Relaxed structures: amorphous As24Ge11.5S38.7Te25.8

A learned potential made each cell by melting and quenching, and set its density. DFT then relaxed only the atoms.

A cell of the glass (As20Ge9S32Te21), relaxed in r2SCAN-D3:
82
Lattice="13.5414 0 0 0 13.5414 0 0 0 13.5414" pbc="T T T"
S 7.023 5.151 0.235
As 3.343 10.036 0.522
Te 13.443 11.028 0.485
As 1.18 8.768 0.81
As 9.332 7.917 0.898
As 12.492 0.873 0.996
Ge 11.504 3.197 1.114
Te 13.484 4.744 1.799
As 11.647 8.381 1.774
S 10.821 13.339 2.067
S 8.091 9.112 2.421
S 9.807 3.305 2.562
As 4.327 9.093 2.593
S 0.412 1.337 2.7
As 1.455 12.848 2.75
Te 11.84 6.274 3.325
Te 5.442 11.307 3.336
Ge 9.927 1.281 3.466
Te 11.269 10.205 3.62
S 7.862 0.42 3.655
S 5.657 3.711 3.7
Te 3.957 0.307 3.931
As 8.091 7.58 4.027
Te 2.219 9.135 4.144
Te 2.636 6.338 4.166
Te 3.452 3.229 4.482
S 0.633 12.125 4.753
S 10.875 1.535 5.432
As 7.165 3.856 5.382
Te 10.368 8.419 5.541
Te 6.361 8.733 5.606
As 7.714 13.135 5.73
As 0.916 0.394 6.03
S 10.655 4.784 6.017
Te 10.306 12.867 6.317
As 3.441 0.169 6.507
Ge 1.645 6.07 6.522
S 3.701 11.489 6.721
S 0.661 4.07 6.796
S 13.377 7.364 6.845
Te 7.001 1.793 6.999
S 5.927 4.826 7.02
Ge 12.438 5.373 7.196
Ge 6.821 6.847 7.394
Te 9.31 10.044 7.62
S 0.146 12.791 7.822
As 3.863 8.217 8.041
As 9.619 4.597 8.068
S 8.915 6.766 8.185
S 2.84 6.252 8.401
Ge 3.9 11.389 8.936
S 11.528 5.159 9.201
S 5.713 7.557 9.205
Te 11.58 9.957 9.246
S 6.092 11.147 9.317
As 0.244 0.889 9.424
S 11.674 1.706 9.54
S 2.783 9.544 9.543
As 10.471 13.345 9.934
S 8.346 0.661 9.983
S 3.243 13.229 9.968
S 7.798 4.228 10.719
S 8.184 9.111 11.089
S 13.493 12.923 11.1
Te 4.591 3.2 11.194
As 2.193 4.14 11.412
Te 11.33 8.256 11.37
Ge 6.338 10.336 11.411
As 6.052 5.346 11.698
As 2.008 12.277 11.743
Te 0.905 7.41 12.035
Ge 8.344 0.197 12.17
S 10.503 13.238 12.242
Te 4.816 8.55 12.531
S 1.195 2.412 12.721
As 9.584 9.784 12.741
Ge 8.446 3.742 12.799
S 10.633 4.084 12.767
S 2.673 5.833 12.818
Te 6.714 12.056 13.282
Te 2.745 0.734 13.372
S 7.66 1.806 13.54

A cell of the glass (As18Ge9S30Te20), relaxed in r2SCAN-D3:
77
Lattice="13.2661 0 0 0 13.2661 0 0 0 13.2661" pbc="T T T"
Te 4.632 13.189 0.041
Te 12.078 2.927 0.259
Te 11.188 5.48 0.387
Te 0.744 10.059 0.401
S 11.108 12.427 0.396
Te 8.585 5.094 1.137
As 5.577 10.114 1.424
Te 1.231 0.547 1.515
S 7.393 11.472 1.564
As 2.405 5.716 1.754
As 5.655 6.532 1.866
S 3.666 7.593 1.864
S 6.934 8.395 1.965
Te 4.865 2.698 2.536
As 11.849 10.962 3.219
Te 0.61 6.84 3.266
Te 3.884 11.047 3.255
S 8.232 1.606 3.397
Ge 13.069 13.123 3.559
As 6.173 0.643 3.711
As 13.139 4.436 3.767
S 11.554 1.48 3.872
S 6.088 6.056 4.051
Te 9.948 7.91 4.346
S 9.933 11.503 4.343
Ge 9.726 0.464 4.593
S 1.773 3.518 4.725
As 5.128 4.14 4.687
S 13.118 9.842 4.77
S 3.059 5.087 5.05
Te 9.473 5.393 5.284
S 1.263 13.239 5.261
Te 6.837 8.771 5.761
S 5.792 1.095 5.947
Ge 11.97 5.036 5.873
As 4.369 11.257 5.888
Te 7.015 11.54 5.966
As 11.49 9.075 6.211
As 7.632 2.395 6.522
S 4.508 9.117 6.533
S 9.278 0.853 6.763
As 13.234 12.306 6.889
S 11.885 3.237 7.203
Te 12.739 7.075 7.313
Te 1.714 10.441 7.62
As 0.764 2.915 7.831
S 6.47 6.1 8.213
Te 8.688 9.326 8.478
S 3.998 3.666 8.663
S 7.371 2.411 8.775
Te 0.224 0.596 8.993
Te 4.515 12.954 9.126
Ge 6.081 4.185 9.302
Ge 7.911 7.158 9.594
S 0.602 4.272 9.678
Te 2.508 7.512 9.825
As 2.529 11.47 9.93
S 12.401 10.228 10.228
S 9.476 12.335 10.314
S 9.37 5.656 10.406
Te 4.243 9.566 10.444
Ge 2.68 4.027 10.462
Ge 10.166 10.187 10.532
As 4.653 1.371 11.136
S 11.305 2.059 11.38
S 6.235 4.111 11.527
S 6.916 7.66 11.553
S 2.576 2.113 11.651
As 3.272 6.013 11.798
As 12.492 8.71 11.918
Ge 7.815 5.644 12.016
Ge 10.064 0.333 12.058
S 10.293 9.094 12.491
As 7.046 12.273 12.724
S 8.111 0.989 12.932
As 13.239 12.434 12.879
S 1.367 6.068 13.023

A cell of the glass (As20Ge9S31Te21), relaxed in r2SCAN-D3:
81
Lattice="13.4891 0 0 0 13.4891 0 0 0 13.4891" pbc="T T T"
S 11.665 4.269 0.067
Te 1.678 5.035 0.347
As 9.133 9.345 0.335
As 7.675 7.264 0.685
S 8.239 3.074 0.875
Te 3.986 9.997 1.007
As 12.761 6.01 1.152
Ge 10.277 3.634 1.644
Te 5.589 0.066 1.832
S 0.521 8.802 1.825
As 6.878 11.225 2.148
As 8.488 1.267 2.268
Te 0.535 2.33 2.326
S 2.635 11.538 2.346
S 10.775 1.683 2.559
Te 4.4 4.199 2.605
Te 4.694 8.224 2.928
S 8.973 11.997 2.934
S 10.114 5.237 3.179
As 2.908 6.281 3.34
S 10.785 8.938 3.331
Te 12.94 12.304 3.369
Ge 12.878 9.693 3.598
As 2.649 2.289 3.846
Ge 9.559 10.461 4.423
As 3.321 11.28 4.454
Te 7.697 2.239 4.659
Te 5.402 12.949 4.705
S 1.418 3.855 4.883
Ge 9.64 3.97 4.977
As 5.469 4.703 5.086
S 8.006 9.019 5.083
Te 1.291 12.801 5.332
S 3.933 6.396 5.412
S 0.263 8.74 5.386
S 11.451 3.053 5.922
Ge 11.892 7.295 5.859
S 10.682 11.548 6.021
S 8.735 5.586 6.242
S 4.487 3.087 6.334
As 6.402 10.041 6.313
As 2.51 4.116 6.888
S 13.203 5.943 7.377
S 5.921 8.113 7.469
S 1.576 2.172 7.58
Ge 11.654 4.412 7.721
S 10.603 8.234 7.849
Ge 10.256 10.356 7.873
Te 4.196 12.305 8.023
As 9.33 5.03 8.322
Te 8.493 2.522 8.399
Te 7.768 11.266 8.359
As 3.254 10.167 8.881
As 11.696 1.271 9.337
S 11.79 11.361 9.255
As 6.697 8.876 9.422
S 12.328 3.419 9.646
Te 4.324 1.26 9.79
As 1.86 2.347 9.811
Te 0.561 0.116 10.162
Te 1.37 7.104 10.338
S 4.808 9.592 10.414
Te 8.517 2.628 11.149
As 6.603 6.391 11.246
Te 9.56 8.908 11.269
Te 1.199 9.632 11.317
Ge 10.813 11.122 11.274
S 9.366 12.807 11.421
As 10.658 1.17 11.634
Te 4.557 4.679 11.599
As 4.012 13.468 12.11
As 3.048 6.711 12.294
S 8.392 5.833 12.543
S 6.095 0.273 12.728
S 6.011 7.935 12.787
S 2.896 1.85 12.919
S 11.836 7.329 13.04
S 12.015 11.25 13.192
Ge 13.056 9.216 13.307
Te 0.788 0.809 13.473
S 7.467 10.835 13.485

A cell of the glass (As18Ge9S30Te20), relaxed in r2SCAN-D3:
77
Lattice="13.2661 0 0 0 13.2661 0 0 0 13.2661" pbc="T T T"
S 11.193 8.644 0.151
S 8.058 6.753 0.423
S 3.931 11.376 0.591
Ge 10.263 6.69 0.744
Te 2.369 7.513 0.717
S 12.405 1.446 0.924
As 12.93 5.096 0.865
As 6.965 0.475 1.013
S 5.106 4.809 0.997
Ge 3.044 3.984 1.339
Ge 5.869 10.49 1.257
Ge 10.602 0.227 1.41
S 3.118 1.887 1.695
S 8.797 1.538 1.756
As 11.994 3.201 2.3
S 5.466 8.588 2.332
S 2.06 5.646 2.433
Ge 7.477 7.679 2.361
S 6.652 12.088 2.606
S 11.028 6.272 2.819
S 9.045 9.086 3.136
S 10.958 12.233 3.221
As 3.247 13.058 3.692
S 0.429 2.912 3.797
S 0.998 12.891 3.831
S 7.638 6.16 3.956
Te 13.089 9.037 4.141
As 5.143 2.697 4.265
As 9.628 7.22 4.336
As 9.241 13.104 4.46
S 0.182 4.534 5.018
Te 3.624 10.704 5.005
S 4.732 4.745 5.102
Ge 1.078 11.05 5.113
S 10.487 1.522 5.242
S 3.597 1.406 5.29
Te 2.1 7.786 5.652
Te 6.798 1.479 5.944
Te 9.656 10.741 6.04
As 6.989 10.06 6.153
As 8.986 2.915 6.265
As 12.475 3.675 6.937
As 4.608 4.771 7.397
Te 7.518 7.782 7.41
S 0.716 11.388 7.385
As 12.439 13.016 7.41
Te 0.87 1.749 7.54
Te 4.378 7.409 7.535
Te 10.473 7.527 7.599
S 6.379 11.451 7.791
Te 0.553 7.688 7.921
S 6.825 4.692 7.979
As 8.862 1.506 8.311
S 9.802 11.373 8.321
Te 0.776 5.014 8.591
Te 4.677 1.652 9.238
Ge 7.006 2.835 9.271
As 7.801 10.792 9.413
Te 10.857 2.158 9.893
As 11.778 12.943 9.864
Te 9.932 7.893 10.27
S 7.595 12.76 10.569
S 12.9 9.973 10.748
S 4.365 5.603 10.865
Te 0.856 0.046 10.979
As 12.236 7.914 11.545
Te 7.756 3.625 11.625
As 2.328 6.309 11.606
Te 4.131 1.688 11.974
Te 3.066 10.049 12.007
Ge 5.283 4.03 12.206
Te 1.372 3.974 12.399
As 0.62 11.077 12.417
Ge 8.094 12.183 12.663
S 11.025 4.992 12.794
S 7.343 10.082 12.921
S 10.318 12.193 12.897

A cell of the glass (As20Ge10S32Te21), relaxed in r2SCAN-D3:
83
Lattice="13.5896 0 0 0 13.5896 0 0 0 13.5896" pbc="T T T"
Te 11.954 4.816 0.045
S 4.943 5.701 0.365
Te 9.733 12.736 0.443
As 5.486 2.616 0.53
As 11.602 1.02 0.73
As 13.22 7.093 0.694
S 3.405 9.02 0.732
As 10.879 10.399 0.835
S 1.58 5.993 0.913
Te 8.735 2.747 0.956
S 6.984 1.038 1.092
S 13.389 13.428 1.518
Te 8.655 9.146 1.725
Te 5.95 11.401 1.913
Te 3.371 12.384 2.058
Ge 4.789 5.362 2.557
As 10.223 1.602 2.796
As 4.321 2.935 2.788
S 0.767 9.862 2.866
S 10.851 3.769 3.49
S 3.511 6.875 3.625
S 6.699 5.855 3.717
S 10.957 9.376 4.009
As 2.537 10.794 4.018
Te 6.319 2.635 4.447
Te 0.49 2.823 4.387
S 13.253 6.777 4.368
S 8.494 11.766 4.436
Ge 13.11 8.995 4.47
S 1.645 12.729 4.804
S 5.796 0.263 4.964
Ge 5.197 6.812 5.099
S 11.706 12.738 5.297
Ge 10.334 10.987 5.381
As 11.78 3.468 5.514
S 9.6 6.692 5.777
Ge 11.762 5.99 5.88
Te 6.016 9.08 6.104
Ge 0.034 11.969 6.134
As 2.329 2.596 6.234
As 2.469 5.095 6.175
As 7.519 13.032 6.165
S 8.762 1.315 6.29
S 0.119 9.764 6.476
S 4.628 5.523 6.829
Ge 10.168 7.959 7.528
S 10.1 10.24 7.471
As 2.947 11.024 7.812
S 12.159 6.987 7.868
As 10.169 0.809 8.051
S 0.44 12.988 8.095
As 0.792 3.019 8.159
S 1.369 5.208 8.169
Te 4.402 8.807 8.35
S 10.17 2.948 8.714
Te 4.841 12.604 8.717
Te 6.227 2.797 8.768
As 8.154 5.656 9.195
S 8.874 7.845 9.314
S 1.82 10.168 9.574
S 2.224 2.161 9.729
As 13.516 11.447 9.675
Te 8.597 13.238 9.87
As 5.948 10.596 9.982
Te 4.458 4.325 10.216
Te 5.975 6.648 10.296
As 7.411 1.731 10.848
As 9.666 2.835 10.935
Te 12.991 4.686 11.119
S 9.076 4.995 11.175
S 2.962 7.018 11.247
S 12.918 0.895 11.314
Ge 0.827 2.567 11.448
As 0.921 12.902 11.429
S 4.646 11.049 11.705
Te 13.448 8.35 11.949
Te 10.785 9.101 12.122
Te 3.805 0.97 12.913
Te 7.392 8.341 13.024
S 1.976 2.5 13.367
Ge 3.212 7.026 13.371
Ge 5.325 9.831 13.525
Te 0.073 11.579 13.563

A cell of the glass (As20Ge9S31Te21), relaxed in r2SCAN-D3:
81
Lattice="13.4891 0 0 0 13.4891 0 0 0 13.4891" pbc="T T T"
S 10.722 6.618 0.083
As 13.414 3.116 0.201
As 5.883 0.457 0.339
As 8.381 0.334 0.47
Ge 3.522 11.52 0.64
Te 3.275 8.962 0.866
As 11.294 8.637 0.986
Te 6.864 5.586 1.17
S 5.561 11.96 1.417
S 1.842 12.768 1.496
S 8.688 2.197 1.698
Te 11.095 5.129 1.911
S 0.571 2.2 2.15
Te 0.248 5.951 2.234
As 6.721 3.154 2.467
Te 8.21 8.705 3.166
S 12.502 12.066 3.457
As 1.037 3.905 3.598
As 1.315 12.09 3.611
Te 6.652 0.013 4.209
Te 5.756 7.367 4.207
S 11.21 2.019 4.374
Te 3.931 9.389 4.38
S 4.311 3.731 4.532
Te 8.055 4.151 4.508
S 1.228 0.557 4.825
As 3.395 5.81 4.783
Ge 12.498 0.272 4.902
As 4.289 13.148 5.076
Ge 12.54 3.659 5.186
Te 11.484 7.481 5.215
S 9.468 11.537 5.243
As 7.853 9.94 5.414
Ge 5.98 3.85 6.028
S 11.092 5.247 5.959
As 8.394 13.303 6.17
As 0.332 8.049 6.434
As 3.775 1.513 6.754
S 2.445 5.513 6.827
S 3.944 9.664 6.837
S 11.828 13.137 6.939
S 13.486 2.918 7.13
S 13.198 10.103 7.086
Ge 4.627 11.78 7.058
Te 8.953 8.343 7.229
S 5.936 2.039 7.334
S 5.98 5.633 7.408
Ge 11.919 1.599 7.996
Te 7.045 12.044 8.04
S 9.877 2.517 8.257
Ge 4.015 5.391 8.431
S 0.175 6.886 8.374
Te 3.005 13.205 8.494
Te 6.931 8.694 9.189
Ge 12.405 9.777 9.166
As 10.306 4.545 9.256
S 11.973 7.588 9.29
S 3.828 3.51 9.615
S 10.492 10.775 9.687
S 12.607 0.805 9.965
S 3.67 7.03 9.969
As 7.901 4.791 10.129
As 1.722 3.914 10.336
S 0.608 10.584 10.379
Te 8.38 7.257 10.986
S 11.505 4.052 11.121
Te 8.718 1.132 11.349
Ge 11.272 1.852 11.408
As 2.098 6.244 11.381
Te 5.598 12.959 11.409
As 10.896 11.689 11.714
S 3.341 12.337 12.038
Te 2.059 2.308 12.356
As 5.376 6.168 12.447
As 13.223 10.943 12.399
Te 8.058 3.758 12.539
S 12.911 8.768 12.901
Te 5.744 8.718 13.073
S 3.336 5.725 13.258
S 11.977 1.302 13.42
Te 9.521 10.334 13.454
